Relaxed structures from a DFT study of N on O's site in amorphous InGaZnO4 of low density (5.53 g/cm³)

They can include metastable forms and reference structures, such as a clean host or a free molecule. Learned potentials proposed many of the starting structures, and made any amorphous part.

A periodic cell (Ga24In24NO95Zn24, charge +1), relaxed in r2SCAN:
168
Lattice="13.1285 0 0 0 13.1285 0 0 0 13.1285" pbc="T T T"
Ga 11.533 0.3 0.079
O 2.796 2.31 0.084
Zn 6.186 3.604 0.142
O 1.651 11.819 0.069
O 7.743 0.144 0.206
Zn 1.462 0.756 0.313
O 1.313 7.597 0.309
Zn 13.102 10.722 0.329
O 11.184 11.559 0.411
In 5.621 9.964 0.586
O 0.386 4.019 0.663
Ga 6.061 0.42 0.805
O 2.774 5.357 0.828
In 9.99 6.48 0.767
O 6.049 8.016 0.764
Zn 9.803 9.996 0.797
O 10.759 8.43 0.967
O 3.501 9.735 1.018
O 5.782 5.235 1.149
O 5.192 11.937 1.094
O 12.884 0.972 1.164
Zn 0.431 5.989 1.244
O 7.974 10.572 1.208
Zn 9.328 2.852 1.255
O 10.58 4.457 1.298
Ga 2.05 8.702 1.55
In 3.186 11.689 1.629
Zn 3.965 1.985 1.804
O 2.634 0.509 2.017
Zn 12.97 2.609 2.007
O 0.463 9.759 1.968
Ga 4.144 5.179 2.063
O 8.689 6.518 2.349
Zn 12.077 8.462 2.296
O 5.764 1.253 2.416
In 6.624 6.964 2.483
O 12.906 6.765 2.826
O 3.864 3.564 2.89
O 9.635 2.609 3.098
O 4.545 6.578 3.204
O 2.372 8.468 3.329
In 7.739 10.779 3.278
Zn 10.822 4.17 3.365
O 12.706 3.662 3.465
O 7.142 8.82 3.534
Zn 1.681 0.35 3.688
Zn 1.047 9.911 3.931
O 3.02 11.427 3.874
O 5.852 11.585 3.851
Ga 6.007 0.339 3.974
O 10.998 8.134 4.099
In 9.252 6.882 4.298
O 7.792 0.319 4.41
Ga 3.593 7.642 4.371
Ga 8.858 1.85 4.53
O 1.761 1.974 4.532
O 7.13 6.324 4.501
O 9.34 10.942 4.539
N 1.593 11.719 4.456
Ga 12.577 7.159 4.58
In 3.673 3.005 4.899
Ga 0.584 3.321 4.942
O 10.464 5.3 4.885
Ga 4.498 10.802 4.855
O 4.668 1.04 5.001
O 0.397 8.624 5.143
O 4.669 8.993 5.094
Ga 6.957 4.761 5.349
Zn 10.283 9.477 5.331
O 7.886 3.121 5.471
O 2.049 4.281 5.566
In 6.724 8.563 5.558
O 10.007 1.001 5.718
O 5.22 4.313 5.696
Zn 9.084 12.427 5.709
O 13.026 6.038 5.968
O 3.094 6.913 6.038
O 8.793 8.138 5.987
O 12.503 3.167 6.303
Ga 1.347 12.177 6.423
Ga 1.666 5.801 6.47
O 4.42 11.606 6.466
O 7.027 10.467 6.639
Ga 4.279 0.432 6.722
O 12.696 12.745 6.732
In 11.352 4.933 6.785
Zn 0.305 9.345 6.845
O 11.42 9.819 6.836
In 11.6 1.444 6.929
O 7.737 5.172 7.006
O 2.46 0.316 7.117
O 3.94 2.443 7.115
Ga 8.249 3.418 7.347
O 6.283 7.708 7.431
O 1.59 10.637 7.356
Ga 5.184 3.767 7.466
O 10.031 3.338 7.646
Zn 11.433 11.623 7.693
O 9.389 11.924 7.697
O 10.553 6.683 7.845
In 8.314 6.985 7.802
In 4.376 7.075 7.754
Ga 5.788 11.408 7.78
Zn 2.265 2.078 7.857
Ga 8.371 10.338 7.916
O 5.583 0.146 8.021
O 6.672 2.938 8.163
O 1.621 5.741 8.336
O 4.572 5.137 8.516
In 11.147 8.643 8.562
O 0.167 8.544 8.68
Zn 2.951 10.255 8.655
O 3.067 8.239 8.84
O 9.015 8.865 8.802
O 0.926 2.527 8.941
O 11.945 4.77 8.948
O 11.474 1.152 8.996
Ga 1.491 7.38 9.207
O 4.755 10.686 9.195
O 7.243 11.066 9.205
Zn 5.966 1.601 9.363
O 11.631 10.659 9.412
Zn 8.443 12.67 9.389
In 10.747 3.005 9.683
Ga 10.661 5.954 9.688
O 8.742 6.117 9.708
In 0.708 4.399 9.809
Zn 0.297 10.093 10.017
Zn 6.003 9.524 10.106
O 8.756 2.715 10.231
O 1.957 10.896 10.25
In 0.046 1.155 10.294
O 4.403 2.502 10.275
O 6.989 0.414 10.479
In 4.316 4.622 10.523
O 11.05 7.601 10.54
Zn 5.536 12.154 10.57
O 6.736 7.966 10.739
O 0.846 6.843 10.857
In 8.801 8.021 10.968
O 12.548 3.04 11.084
O 10.414 4.694 11.137
O 9.395 12.566 11.108
O 2.259 4.429 11.238
In 8.293 4.595 11.243
O 1.821 0.794 11.339
In 11.02 11.174 11.319
O 4.153 6.541 11.396
O 6.208 4.694 11.505
Ga 2.357 12.123 11.471
O 4.079 12.82 11.609
O 12.326 12.876 11.593
Ga 3.812 1.552 11.74
In 8.533 1.395 11.832
O 6.166 10.662 11.805
Ga 12.561 7.686 11.854
O 12.675 9.567 11.852
O 9.364 9.864 11.874
Zn 2.487 6.72 12.202
In 6.055 6.693 12.309
In 8.005 11.464 12.313
O 8.439 6.487 12.45
In 11.685 4.058 12.685
O 12.021 6.279 12.943
O 10.409 1.744 13.001
O 5.291 1.856 13.006
O 8.061 3.2 12.983
Ga 2.058 3.95 13.011

A periodic cell (Ga24In24NO95Zn24, charge +1), relaxed in HSE06:
168
Lattice="13.1285 0 0 0 13.1285 0 0 0 13.1285" pbc="T T T"
Ga 11.524 0.281 0.084
O 2.77 2.312 0.064
O 1.663 11.811 0.066
O 7.712 0.131 0.18
Zn 6.208 3.609 0.15
Zn 1.454 0.745 0.307
O 1.358 7.593 0.333
Zn 13.113 10.71 0.325
O 11.196 11.541 0.403
O 0.391 4.053 0.638
In 5.601 9.955 0.572
Ga 6.054 0.407 0.818
O 2.794 5.336 0.829
In 9.972 6.485 0.786
O 6.054 8.019 0.769
Zn 9.821 10.004 0.792
O 10.725 8.416 1.012
O 3.504 9.745 1.034
O 12.874 0.979 1.147
O 5.188 11.922 1.091
Zn 9.366 2.84 1.235
O 5.789 5.234 1.167
O 7.986 10.575 1.215
O 10.599 4.462 1.262
Zn 0.466 6.016 1.25
Ga 2.063 8.708 1.569
In 3.191 11.696 1.626
Zn 3.974 1.985 1.797
O 2.636 0.505 2.007
Zn 12.954 2.643 1.951
O 0.465 9.748 1.968
Ga 4.151 5.169 2.072
Zn 12.078 8.448 2.298
O 5.77 1.227 2.429
O 8.68 6.507 2.363
In 6.62 6.958 2.488
O 12.906 6.757 2.836
O 3.872 3.555 2.9
O 9.614 2.635 3.1
O 4.543 6.576 3.204
O 2.382 8.473 3.342
In 7.738 10.741 3.272
Zn 10.826 4.162 3.372
O 12.698 3.622 3.464
O 7.133 8.803 3.548
Zn 1.689 0.356 3.682
Zn 1.048 9.913 3.931
O 3.03 11.434 3.877
O 5.886 11.588 3.862
Ga 6.027 0.342 3.993
O 10.982 8.112 4.108
In 9.244 6.864 4.307
Ga 3.603 7.643 4.373
N 1.639 11.713 4.449
O 7.796 0.361 4.454
Ga 8.873 1.876 4.546
O 7.128 6.309 4.496
O 9.324 10.943 4.532
O 1.766 1.962 4.565
Ga 12.569 7.161 4.583
Ga 4.516 10.805 4.844
In 3.667 3 4.904
Ga 0.583 3.31 4.935
O 10.464 5.298 4.892
O 4.684 1.048 5.012
O 0.37 8.636 5.135
O 4.677 8.997 5.084
Zn 10.272 9.47 5.319
Ga 6.943 4.762 5.358
O 7.901 3.147 5.484
O 2.041 4.287 5.54
In 6.719 8.556 5.567
O 10.038 1.015 5.711
O 5.215 4.296 5.701
Zn 9.088 12.446 5.693
O 13.023 6.042 5.966
O 3.097 6.904 6.035
O 8.777 8.121 5.983
O 12.505 3.164 6.303
Ga 1.36 12.162 6.414
Ga 1.662 5.796 6.457
O 4.44 11.609 6.451
Ga 4.288 0.428 6.719
O 7.016 10.445 6.654
O 12.706 12.736 6.732
In 11.357 4.933 6.783
Zn 0.295 9.347 6.842
O 11.404 9.811 6.836
In 11.63 1.433 6.918
O 7.707 5.187 7.016
O 2.475 0.292 7.113
O 3.932 2.442 7.122
Ga 8.242 3.446 7.353
O 6.267 7.69 7.423
O 1.591 10.63 7.354
Ga 5.172 3.764 7.471
O 10.017 3.384 7.662
In 4.369 7.061 7.748
Zn 11.427 11.612 7.688
O 9.379 11.921 7.686
O 10.547 6.683 7.84
In 8.306 6.989 7.803
Ga 5.78 11.401 7.781
Zn 2.262 2.031 7.865
Ga 8.367 10.341 7.915
O 5.575 0.138 8.028
O 6.668 2.946 8.16
O 1.604 5.739 8.324
O 4.562 5.134 8.522
In 11.136 8.643 8.552
O 0.153 8.54 8.673
Zn 2.946 10.238 8.669
O 3.061 8.216 8.826
O 9.012 8.864 8.791
O 11.955 4.781 8.945
O 11.489 1.19 8.98
O 0.944 2.508 8.965
Ga 1.478 7.377 9.191
O 4.756 10.68 9.193
O 7.239 11.064 9.201
Zn 5.962 1.609 9.358
O 11.62 10.653 9.414
Zn 8.429 12.664 9.393
In 10.746 3.021 9.672
Ga 10.651 5.959 9.664
O 8.735 6.128 9.706
In 0.717 4.379 9.78
Zn 0.287 10.09 10.014
Zn 6.02 9.537 10.116
In 0.023 1.172 10.317
O 4.417 2.522 10.311
O 8.778 2.717 10.255
O 1.952 10.885 10.26
O 6.986 0.425 10.474
In 4.331 4.635 10.53
O 11.045 7.603 10.517
Zn 5.535 12.16 10.574
O 6.751 7.983 10.77
O 0.86 6.887 10.858
In 8.807 8.015 10.969
O 12.533 3.063 11.084
O 10.413 4.712 11.114
O 9.375 12.542 11.11
O 2.254 4.456 11.221
O 1.795 0.779 11.334
In 8.302 4.592 11.25
In 11.009 11.174 11.312
O 4.175 6.534 11.412
O 6.223 4.711 11.514
Ga 2.35 12.127 11.463
O 4.066 12.836 11.594
O 12.295 12.879 11.581
In 8.533 1.383 11.834
Ga 3.814 1.559 11.756
Ga 12.548 7.696 11.814
O 12.663 9.565 11.847
O 6.166 10.673 11.815
O 9.365 9.858 11.873
Zn 2.495 6.735 12.186
In 6.068 6.7 12.314
In 8.005 11.449 12.328
O 8.459 6.487 12.447
In 11.718 4.167 12.646
O 12.022 6.323 12.938
O 10.358 1.67 13.023
O 8.068 3.194 12.973
Ga 2.064 3.961 12.991
O 5.262 1.861 13.057

A periodic cell (Ga24In24NO95Zn24, net moment 1 μB), relaxed in r2SCAN:
168
Lattice="13.1285 0 0 0 13.1285 0 0 0 13.1285" pbc="T T T"
Ga 11.547 0.294 0.085
O 2.814 2.285 0.113
Zn 6.179 3.567 0.115
O 1.665 11.813 0.068
O 7.7 0.128 0.162
O 1.259 7.589 0.243
Zn 0.019 10.682 0.34
Zn 1.491 0.729 0.359
O 11.23 11.548 0.432
In 5.571 9.912 0.511
Ga 6.011 0.387 0.749
O 0.442 4.048 0.729
O 2.828 5.38 0.837
In 10.044 6.499 0.791
O 6.12 8.005 0.772
Zn 9.826 10.015 0.821
O 3.482 9.619 0.899
O 10.793 8.46 0.996
O 5.171 11.886 1.028
O 12.895 1.004 1.143
O 5.83 5.225 1.093
Zn 9.352 2.832 1.241
O 8.013 10.592 1.206
O 10.591 4.447 1.303
Zn 0.509 6.014 1.316
Ga 2.079 8.608 1.564
In 3.183 11.591 1.612
Zn 3.921 1.945 1.861
Zn 12.995 2.61 2.042
O 0.546 9.738 2.008
O 2.652 0.435 2.066
Ga 4.217 5.191 2.056
Zn 12.103 8.508 2.327
O 5.734 1.216 2.367
O 8.783 6.53 2.402
In 6.724 6.968 2.496
O 12.734 6.703 2.815
O 3.917 3.571 2.872
O 9.61 2.629 3.099
O 2.297 7.758 3.13
O 4.749 6.48 3.262
In 7.743 10.793 3.262
Zn 10.806 4.194 3.381
O 12.665 3.63 3.508
O 7.222 8.823 3.53
O 2.993 10.883 3.571
Zn 1.702 0.276 3.733
O 5.865 11.583 3.819
Ga 5.981 0.327 3.945
Zn 1.111 10.236 3.925
O 11.104 8.216 4.184
In 9.361 6.937 4.347
Ga 3.629 7.537 4.308
O 7.754 0.367 4.42
O 1.795 2.019 4.404
Ga 8.83 1.889 4.536
Ga 12.778 7.303 4.545
O 9.337 10.999 4.534
O 7.232 6.373 4.558
Ga 4.431 10.727 4.682
N 0.907 12.01 4.707
O 4.605 1.018 4.941
In 3.668 3.029 4.882
O 10.405 5.255 4.944
Ga 0.583 3.276 4.955
O 4.683 8.919 5.001
O 0.637 8.762 5.057
Zn 10.293 9.561 5.345
Ga 6.979 4.808 5.375
O 7.898 3.173 5.491
In 6.729 8.534 5.531
O 2.029 4.274 5.567
O 5.239 4.327 5.678
Zn 9.047 12.471 5.712
O 9.948 1.052 5.763
O 13.068 6.18 5.978
O 3.147 6.864 6.019
O 8.82 8.196 6.019
O 12.518 3.208 6.343
O 4.358 11.563 6.314
Ga 1.692 5.801 6.465
Ga 4.192 0.376 6.644
O 6.996 10.456 6.598
Ga 1.114 12.313 6.58
In 11.407 5.002 6.785
Zn 0.318 9.401 6.784
O 11.451 9.862 6.842
In 11.465 1.582 7.043
O 3.946 2.448 7.078
O 7.685 5.179 7.082
O 12.552 12.916 7.066
O 2.407 0.356 7.152
Ga 8.253 3.431 7.372
Ga 5.2 3.762 7.442
O 6.293 7.737 7.444
O 1.457 10.755 7.479
O 10.039 3.375 7.679
In 4.389 7.071 7.74
Ga 5.705 11.363 7.671
O 9.326 11.912 7.69
In 8.324 6.999 7.818
Zn 11.337 11.642 7.768
O 10.558 6.703 7.853
Ga 8.316 10.315 7.896
O 5.491 0.091 7.956
Zn 2.338 2.112 7.959
O 6.668 2.888 8.132
O 1.635 5.728 8.331
O 4.588 5.129 8.502
O 0.167 8.55 8.63
In 11.151 8.658 8.557
Zn 2.904 10.259 8.635
O 3.048 8.239 8.788
O 9.012 8.879 8.809
O 0.953 2.555 8.994
O 11.96 4.806 8.97
O 11.408 1.248 9.121
O 4.73 10.628 9.109
Ga 1.476 7.381 9.168
O 7.191 11.045 9.18
Zn 5.904 1.554 9.297
O 11.604 10.641 9.444
Zn 8.413 12.635 9.381
Ga 10.684 5.991 9.714
O 8.766 6.134 9.731
In 10.734 3.083 9.763
In 0.723 4.435 9.85
Zn 6.006 9.491 10.048
Zn 0.294 10.112 9.974
O 4.354 2.488 10.222
In 0.034 1.193 10.326
O 8.733 2.761 10.251
O 1.977 10.834 10.298
O 6.974 0.414 10.415
In 4.327 4.616 10.508
Zn 5.542 12.115 10.495
O 11.076 7.629 10.554
O 0.844 6.811 10.816
O 6.745 7.958 10.756
In 8.814 8.021 10.991
O 12.593 3.092 11.144
O 9.373 12.537 11.097
O 10.436 4.729 11.178
O 2.29 4.436 11.281
In 8.308 4.614 11.287
O 1.827 0.788 11.351
O 4.164 6.546 11.38
In 11.026 11.166 11.351
O 6.213 4.684 11.482
Ga 2.362 12.113 11.465
O 4.089 12.805 11.534
O 12.332 12.874 11.594
Ga 3.798 1.536 11.71
In 8.512 1.384 11.808
O 6.159 10.635 11.757
Ga 12.635 7.695 11.896
O 12.702 9.576 11.854
O 9.373 9.855 11.897
Zn 2.492 6.703 12.182
In 6.056 6.67 12.323
In 7.989 11.436 12.312
O 8.466 6.494 12.486
In 11.75 4.123 12.726
O 5.306 1.83 12.918
O 10.373 1.687 13.002
O 8.063 3.188 12.987
O 12.033 6.293 12.96
Ga 2.104 3.947 13.058

A periodic cell (Ga24In24NO95Zn24, net moment 1 μB), relaxed in HSE06:
168
Lattice="13.1285 0 0 0 13.1285 0 0 0 13.1285" pbc="T T T"
O 7.68 0.11 0.115
Ga 11.54 0.268 0.094
O 2.791 2.307 0.103
Zn 6.211 3.561 0.117
O 1.683 11.805 0.069
O 1.339 7.541 0.279
Zn 0.038 10.674 0.319
Zn 1.485 0.724 0.369
O 11.25 11.524 0.419
In 5.615 9.912 0.511
O 0.454 4.122 0.743
Ga 6.03 0.37 0.77
In 9.98 6.53 0.811
O 6.115 7.997 0.792
Zn 9.849 10.066 0.834
O 3.531 9.649 0.876
O 2.821 5.301 1.003
O 5.186 11.875 1.028
O 12.881 1.003 1.132
O 5.838 5.204 1.114
Zn 9.412 2.833 1.201
O 10.671 8.469 1.183
O 7.991 10.597 1.2
O 10.616 4.468 1.258
Ga 2.15 8.637 1.522
In 3.21 11.602 1.6
Zn 1.048 6.034 1.689
Zn 3.959 1.931 1.843
Zn 12.941 2.668 1.945
O 0.586 9.704 1.974
O 2.66 0.434 2.057
Ga 4.283 5.126 2.13
Zn 12.202 8.377 2.214
O 5.761 1.177 2.389
O 8.751 6.465 2.434
In 6.723 6.962 2.514
O 3.975 3.509 2.927
O 12.828 6.651 2.854
O 2.363 7.635 3.018
O 9.579 2.662 3.086
O 4.789 6.432 3.317
In 7.731 10.759 3.254
Zn 10.813 4.186 3.369
O 12.648 3.544 3.517
O 7.194 8.811 3.532
O 3.002 10.864 3.538
Zn 1.712 0.287 3.724
O 5.883 11.577 3.838
Zn 1.096 10.246 3.887
Ga 5.999 0.321 3.975
O 11.094 8.148 4.204
Ga 3.63 7.506 4.297
In 9.355 6.899 4.364
O 7.761 0.401 4.457
Ga 8.838 1.919 4.536
O 1.812 1.973 4.52
O 9.324 10.999 4.505
O 7.233 6.367 4.584
Ga 12.749 7.304 4.568
Ga 4.43 10.715 4.666
N 0.914 12.007 4.71
In 3.664 3.006 4.922
O 10.419 5.237 4.947
O 4.623 1.007 4.971
Ga 0.579 3.245 4.955
O 0.664 8.75 5.014
O 4.668 8.904 4.968
Zn 10.28 9.542 5.292
Ga 6.962 4.808 5.399
O 7.904 3.19 5.505
O 2.012 4.306 5.488
In 6.709 8.511 5.527
O 9.975 1.075 5.744
O 5.23 4.317 5.707
Zn 9.062 12.492 5.675
O 13.055 6.201 6.009
O 3.133 6.857 6.012
O 8.796 8.189 6.007
O 4.346 11.543 6.302
O 12.538 3.212 6.368
Ga 1.677 5.789 6.446
Ga 4.18 0.347 6.646
O 6.957 10.424 6.596
Ga 1.086 12.318 6.59
Zn 0.311 9.413 6.734
In 11.408 4.997 6.783
O 11.439 9.863 6.798
In 11.463 1.599 7.05
O 12.524 12.925 7.05
O 3.929 2.454 7.1
O 7.67 5.18 7.102
O 2.404 0.326 7.169
Ga 8.25 3.441 7.379
O 6.261 7.709 7.424
Ga 5.187 3.761 7.465
O 1.418 10.761 7.495
O 10.034 3.384 7.691
In 4.366 7.053 7.73
Ga 5.683 11.345 7.67
Zn 11.312 11.635 7.734
O 9.3 11.905 7.656
O 10.53 6.696 7.827
In 8.301 7.003 7.808
Ga 8.293 10.315 7.867
O 5.461 0.071 7.966
Zn 2.329 2.061 7.985
O 6.662 2.891 8.136
O 1.625 5.723 8.315
O 4.574 5.13 8.524
In 11.121 8.664 8.495
O 0.135 8.553 8.582
Zn 2.887 10.25 8.643
O 3.026 8.221 8.767
O 8.991 8.883 8.776
O 11.964 4.83 8.964
O 11.453 1.315 9.128
O 1.004 2.562 9.07
Ga 1.436 7.388 9.11
O 4.716 10.619 9.109
O 7.173 11.041 9.156
Zn 5.891 1.557 9.292
O 11.575 10.642 9.415
Zn 8.387 12.622 9.364
Ga 10.656 6.007 9.675
O 8.743 6.153 9.725
In 10.741 3.117 9.775
In 0.727 4.445 9.839
Zn 0.276 10.145 9.899
Zn 6.003 9.504 10.057
O 4.363 2.514 10.275
O 8.756 2.767 10.267
O 1.955 10.842 10.299
O 6.968 0.422 10.402
In 0.02 1.249 10.393
In 4.341 4.634 10.532
O 11.043 7.667 10.468
Zn 5.537 12.123 10.499
O 0.813 6.868 10.779
O 6.743 7.979 10.784
In 8.805 8.025 10.976
O 10.434 4.762 11.147
O 9.359 12.507 11.067
O 12.598 3.17 11.182
O 2.279 4.529 11.312
In 8.317 4.615 11.292
In 11.021 11.17 11.325
O 1.809 0.784 11.373
O 4.177 6.535 11.426
O 6.226 4.702 11.495
Ga 2.352 12.119 11.46
O 4.074 12.82 11.52
O 12.308 12.882 11.584
Ga 3.796 1.542 11.74
In 8.52 1.371 11.797
Ga 12.559 7.735 11.787
O 12.686 9.594 11.823
O 6.169 10.647 11.759
O 9.388 9.845 11.903
Zn 2.449 6.744 12.085
In 6.072 6.678 12.338
In 8.003 11.422 12.301
O 8.45 6.505 12.475
In 11.84 4.377 12.702
O 11.881 6.463 12.889
O 10.298 1.571 13.034
O 5.269 1.827 12.995
O 8.077 3.182 12.965
Ga 2.095 3.968 13.065

A periodic cell (Ga24In24NO95Zn24, charge -1), relaxed in r2SCAN:
168
Lattice="13.1285 0 0 0 13.1285 0 0 0 13.1285" pbc="T T T"
O 7.711 0.127 0.138
Ga 11.538 0.291 0.079
O 2.846 2.299 0.14
Zn 6.2 3.559 0.121
O 1.676 11.835 0.075
O 1.341 7.567 0.285
Zn 1.497 0.741 0.391
Zn 0.049 10.697 0.366
In 5.64 9.935 0.516
O 11.236 11.567 0.459
Ga 6.033 0.4 0.746
O 0.498 4.133 0.789
In 9.998 6.553 0.84
O 6.106 8 0.812
O 3.534 9.662 0.784
Zn 9.879 10.101 0.856
O 2.87 5.326 0.974
O 5.194 11.907 1.026
O 12.882 1.057 1.098
O 5.864 5.206 1.121
Zn 9.432 2.848 1.202
O 7.979 10.588 1.19
O 10.634 4.483 1.282
O 10.626 8.494 1.325
Ga 2.182 8.674 1.53
In 3.209 11.608 1.605
Zn 1.127 6.07 1.735
Zn 3.893 1.908 1.933
Zn 12.965 2.664 1.996
O 0.621 9.719 2
O 2.62 0.426 2.107
Ga 4.303 5.138 2.137
Zn 12.264 8.397 2.179
O 5.735 1.21 2.371
O 8.76 6.409 2.464
In 6.742 6.955 2.524
O 12.826 6.649 2.837
O 3.975 3.527 2.938
O 2.403 7.537 2.945
O 9.61 2.667 3.087
In 7.734 10.78 3.251
Zn 10.823 4.222 3.361
O 4.82 6.418 3.351
O 3.064 10.667 3.45
O 12.662 3.596 3.53
O 7.231 8.812 3.53
Zn 1.609 0.217 3.789
O 5.877 11.587 3.845
Zn 1.091 10.372 3.943
Ga 6.002 0.333 3.956
Ga 3.623 7.504 4.293
O 11.126 8.153 4.253
O 7.778 0.41 4.416
In 9.376 6.93 4.383
Ga 8.859 1.936 4.542
O 1.822 1.984 4.455
O 9.335 11.017 4.503
O 7.245 6.394 4.63
Ga 12.786 7.31 4.554
Ga 4.419 10.696 4.657
N 0.692 12.044 4.724
In 3.663 3.004 4.936
O 4.636 1.008 4.972
Ga 0.586 3.228 4.966
O 10.401 5.228 4.957
O 0.772 8.72 4.965
O 4.675 8.881 4.994
Zn 10.315 9.582 5.273
Ga 6.975 4.816 5.42
O 7.915 3.194 5.521
O 2.014 4.289 5.538
In 6.718 8.51 5.53
O 5.237 4.324 5.715
Zn 9.066 12.506 5.665
O 9.969 1.086 5.78
O 13.061 6.203 6.007
O 3.135 6.851 6.01
O 8.813 8.237 6.037
O 4.328 11.511 6.309
O 12.54 3.207 6.378
Ga 1.678 5.793 6.468
Ga 1.041 12.34 6.505
Ga 4.158 0.326 6.634
Zn 0.344 9.419 6.641
O 6.973 10.449 6.56
In 11.412 4.998 6.787
O 11.477 9.895 6.771
In 11.464 1.604 7.11
O 3.921 2.444 7.108
O 7.665 5.18 7.137
O 2.394 0.306 7.182
O 12.591 12.982 7.302
Ga 8.256 3.437 7.411
Ga 5.186 3.747 7.473
O 6.277 7.748 7.465
O 1.346 10.795 7.58
O 9.307 11.909 7.634
O 10.044 3.398 7.713
In 4.374 7.061 7.732
Ga 5.71 11.355 7.658
Zn 11.293 11.666 7.677
O 10.536 6.702 7.827
In 8.313 7.013 7.827
Ga 8.313 10.299 7.831
O 5.47 0.075 7.94
Zn 2.316 2.044 7.988
O 6.661 2.87 8.142
O 1.656 5.752 8.34
O 4.588 5.131 8.524
O 0.153 8.55 8.485
In 11.154 8.674 8.481
Zn 2.939 10.274 8.624
O 3.038 8.264 8.758
O 9.018 8.898 8.791
O 0.971 2.577 9.037
O 11.979 4.848 8.976
Ga 1.443 7.435 9.124
O 4.745 10.638 9.115
O 7.2 11.033 9.133
O 11.384 1.326 9.206
Zn 5.886 1.532 9.29
Zn 0.358 10.461 9.396
O 11.586 10.664 9.375
Zn 8.435 12.596 9.372
Ga 10.685 6.03 9.695
O 8.766 6.163 9.748
In 10.74 3.152 9.825
In 0.746 4.466 9.855
Zn 6.037 9.506 10.038
O 4.352 2.498 10.234
O 8.725 2.811 10.262
O 1.956 10.847 10.284
O 6.994 0.404 10.389
In 0.02 1.25 10.381
In 4.34 4.629 10.533
O 11.075 7.694 10.472
Zn 5.55 12.121 10.513
O 0.826 6.89 10.789
O 6.756 7.978 10.771
In 8.829 8.042 10.989
O 9.413 12.504 11.066
O 12.633 3.189 11.204
O 10.456 4.796 11.191
O 2.299 4.51 11.327
In 8.325 4.644 11.326
In 11.108 11.119 11.339
O 1.831 0.814 11.372
O 4.172 6.562 11.401
O 6.22 4.709 11.503
Ga 2.336 12.125 11.459
O 4.077 12.803 11.521
O 12.351 12.871 11.597
Ga 3.805 1.535 11.725
O 6.204 10.651 11.746
In 8.516 1.388 11.786
Ga 12.598 7.792 11.816
O 9.424 9.84 11.932
O 12.626 9.623 11.951
Zn 2.469 6.775 12.112
In 6.065 6.693 12.344
In 8.044 11.438 12.3
O 8.444 6.53 12.507
In 11.889 4.405 12.739
O 5.344 1.826 12.886
O 11.889 6.51 12.913
O 10.315 1.617 12.997
O 8.083 3.203 12.988
Ga 2.125 3.96 13.088
